Relaxed surfaces of AgInSe2 (I-42d)

Miller indices refer to the conventional cell with roughly a = 6.1 Å, c = 11.7 Å. A slab's termination, or an adsorbate's site, needn't be the most stable one. Unless it was free, the lattice is the bulk crystal's, which may come from another functional.

A (103) slab (16 Ag, 16 In and 32 Se atoms), relaxed in r2SCAN+rVV10 with the first 22 atoms held:
64
Lattice="11.3298 0 0 3.3023 11.7794 0 0 0 27.6356" pbc="T T F"
Ag 6.376 1.389 11.731
Ag 8.027 7.278 11.731
Se 8.823 2.291 12.127
Se 10.474 8.181 12.127
In 10.39 0.263 12.559
In 12.041 6.153 12.559
Se 1.471 1.141 12.972
Se 3.122 7.03 12.972
In 4.725 5.028 13.386
In 6.376 10.918 13.386
Se 5.466 0.056 13.818
Se 7.117 5.945 13.818
Ag 8.739 3.903 14.213
Ag 10.39 9.792 14.213
Se 11.168 4.845 14.627
Se 12.819 10.735 14.627
Ag 1.423 2.777 15.04
Ag 3.074 8.667 15.04
Se 3.87 3.68 15.436
Se 5.521 9.569 15.436
In 5.436 1.652 15.868
In 7.088 7.542 15.868
Se 4.855 2.636 7.551
Se 9.692 2.442 7.721
Se 11.365 8.117 7.792
Ag 7.238 1.885 8.131
Se 4.268 6.82 8.32
Se 3.098 1.316 8.53
Ag 9.424 6.874 8.674
Ag 13.105 6.492 8.861
Ag 10.209 0.419 9.032
In 5.248 4.694 9.239
Se 10.101 11.532 9.671
Se 7.765 5.44 9.839
In 7.614 11.288 9.913
In 9.638 3.621 9.994
In 11.504 9.301 10.016
Se 12.05 4.596 10.461
Ag 3.933 7.808 10.626
Se 13.886 10.294 10.597
Ag 2.236 2.434 10.817
Se 6.425 9.443 11.216
Se 4.685 3.388 11.421
Se 7.815 2.61 16.304
Se 9.509 8.45 16.302
In 9.403 0.613 16.65
In 11.058 6.425 16.714
Se 0.631 1.178 17.009
Se 2.237 7.164 17.086
Ag 4.127 5.187 17.658
Ag 9.814 10.559 17.802
Ag 5.362 10.744 17.811
Se 4.448 0.358 17.908
Se 6.453 6.286 18.013
In 12.205 3.293 18.388
In 13.832 9.274 18.519
Ag 7.599 4.004 18.647
Se 10.299 4.934 18.689
Se 12.089 11.124 18.836
In 5 2.355 19.513
Se 2.95 3.937 19.731
Se 4.539 9.557 19.929
In 5.2 6.797 20.462
Se 7.097 2.578 20.717

A (103) slab (24 Ag, 24 In and 48 Se atoms), relaxed in r2SCAN+rVV10 with the first 22 atoms held:
96
Lattice="11.3298 0 0 3.3023 11.7794 0 0 0 34.2535" pbc="T T F"
Ag 1.423 2.777 15.04
Ag 3.074 8.667 15.04
Se 3.87 3.68 15.436
Se 5.521 9.569 15.436
In 5.436 1.652 15.868
In 7.088 7.542 15.868
Se 7.847 2.53 16.281
Se 9.498 8.419 16.281
In 9.45 0.527 16.695
In 11.101 6.417 16.695
Se 0.513 1.444 17.127
Se 2.164 7.334 17.127
Ag 3.785 5.291 17.522
Ag 5.436 11.181 17.522
Se 4.563 0.344 17.936
Se 6.214 6.234 17.936
Ag 7.799 4.166 18.349
Ag 9.45 10.056 18.349
Se 10.246 5.068 18.745
Se 11.897 10.958 18.745
In 11.813 3.041 19.177
In 13.464 8.931 19.177
Se 4.879 2.67 7.555
Se 9.698 2.436 7.733
Se 11.336 8.085 7.833
Ag 7.245 1.892 8.15
Se 4.293 6.823 8.326
Se 3.103 1.366 8.511
Ag 9.393 6.861 8.735
Ag 13.127 6.493 8.849
Ag 10.166 0.393 9.033
In 5.249 4.699 9.276
Se 10.093 11.465 9.591
Se 7.765 5.407 9.915
In 7.606 11.365 9.936
In 9.649 3.589 10.017
In 11.469 9.234 10.08
Se 12.067 4.568 10.435
Ag 3.904 7.768 10.634
Se 13.852 10.262 10.586
Ag 2.294 2.436 10.836
Se 6.349 9.514 11.164
Se 4.725 3.392 11.463
Ag 8.021 7.494 11.528
Ag 6.438 1.361 11.585
Se 8.864 2.289 12.17
Se 10.484 8.143 12.218
In 10.368 0.211 12.549
In 12.02 6.057 12.556
Se 1.448 1.14 12.949
Se 3.099 7.032 12.976
In 4.756 5.066 13.427
In 6.347 10.907 13.394
Se 7.127 6.075 13.731
Se 5.44 0.095 13.764
Ag 8.635 3.976 14.202
Ag 10.349 9.855 14.234
Se 11.132 4.811 14.649
Se 12.807 10.719 14.645
Se 2.887 3.945 19.612
Se 4.532 9.843 19.611
In 4.451 1.908 20.009
In 6.131 7.829 19.993
Se 6.885 2.753 20.362
Se 8.534 8.715 20.407
Ag 10.203 6.711 20.805
Ag 8.55 0.742 20.883
Se 10.951 1.742 21.271
Se 12.62 7.625 21.265
Ag 2.832 5.532 21.774
Ag 4.405 11.381 21.8
Se 3.612 0.502 22.038
Se 5.295 6.479 22.066
In 6.837 4.393 22.345
In 8.452 10.228 22.521
Se 9.201 5.38 22.851
Se 10.877 11.179 22.92
In 10.793 3.41 23.284
In 12.44 9.181 23.366
Se 2.025 3.91 23.681
Se 3.615 9.889 23.816
Ag 5.541 7.931 24.324
Ag 7.907 1.54 24.366
Ag 3.489 1.662 24.399
Se 5.843 3.12 24.411
Se 7.867 9.017 24.689
In 2.287 6.05 25.016
In 0.588 0.289 25.146
Ag 8.996 6.697 25.23
Se 11.68 7.655 25.312
Se 10.153 2.119 25.451
In 6.407 5.063 26.059
Se 4.367 6.651 26.367
Se 2.634 0.562 26.55
In 6.578 9.589 27.116
Se 8.499 5.244 27.282

A (314) slab (14 Ag, 14 In and 28 Se atoms), relaxed in r2SCAN+rVV10 with the first 20 atoms held:
56
Lattice="7.3167 0 0 -2.2031 18.6547 0 0 0 27.3147" pbc="T T F"
Ag 3.658 2.006 12.026
In -1.102 11.333 12.026
Se 5.039 13.65 12
Se 2.454 4.352 12.053
In 0 4.011 12.835
Se 6.113 6.314 12.844
Ag 2.557 13.339 12.835
Se 1.381 15.7 12.826
In 3.658 6.017 13.644
Se 2.482 8.334 13.617
Ag -1.102 15.344 13.644
Se 5.011 17.691 13.671
Se -1.176 10.384 14.444
Se 3.556 0.998 14.462
Ag 0 8.023 14.453
In 2.557 17.35 14.453
Se -0.074 3.018 15.235
In 1.102 0.701 15.262
Ag 3.658 10.028 15.262
Se 2.454 12.375 15.288
Se 5.279 1.686 7.516
Se 1.603 3.831 8.086
Se 5.307 5.769 8.734
In 3.128 1.922 8.772
Se 0.379 14.955 8.827
In 6.463 3.488 8.934
Se 3.915 17.006 9.289
Ag 2.888 5.675 9.536
Se 1.351 7.72 9.498
In 5.514 15.168 10.008
Ag 6.255 7.485 10.387
Se 4.944 9.757 10.404
In 1.594 16.598 10.365
Se 2.422 0.202 10.523
Ag 4.932 18.519 11.146
In 2.469 9.342 11.162
Se 1.316 11.668 11.186
Se 6.184 2.332 11.28
Ag 4.685 3.022 15.516
In 0.018 11.986 16.11
Se -1.253 14.288 16.052
Ag 0.87 5.202 16.162
Se 3.507 5.222 16.166
Se 2.27 16.308 16.824
Se -0.113 7.353 17.048
In 4.702 7.374 16.961
In 3.61 14.04 16.955
Ag -0.45 16.47 17.104
Ag 4.244 17.641 17.51
Se 1.244 0.218 17.786
Se 3.247 9.214 17.84
Se -0.324 11.081 18.533
Ag 4.338 11.359 18.706
Ag 1.628 12.461 19.164
In 0.883 8.68 19.308
Se 3.728 13.705 19.5
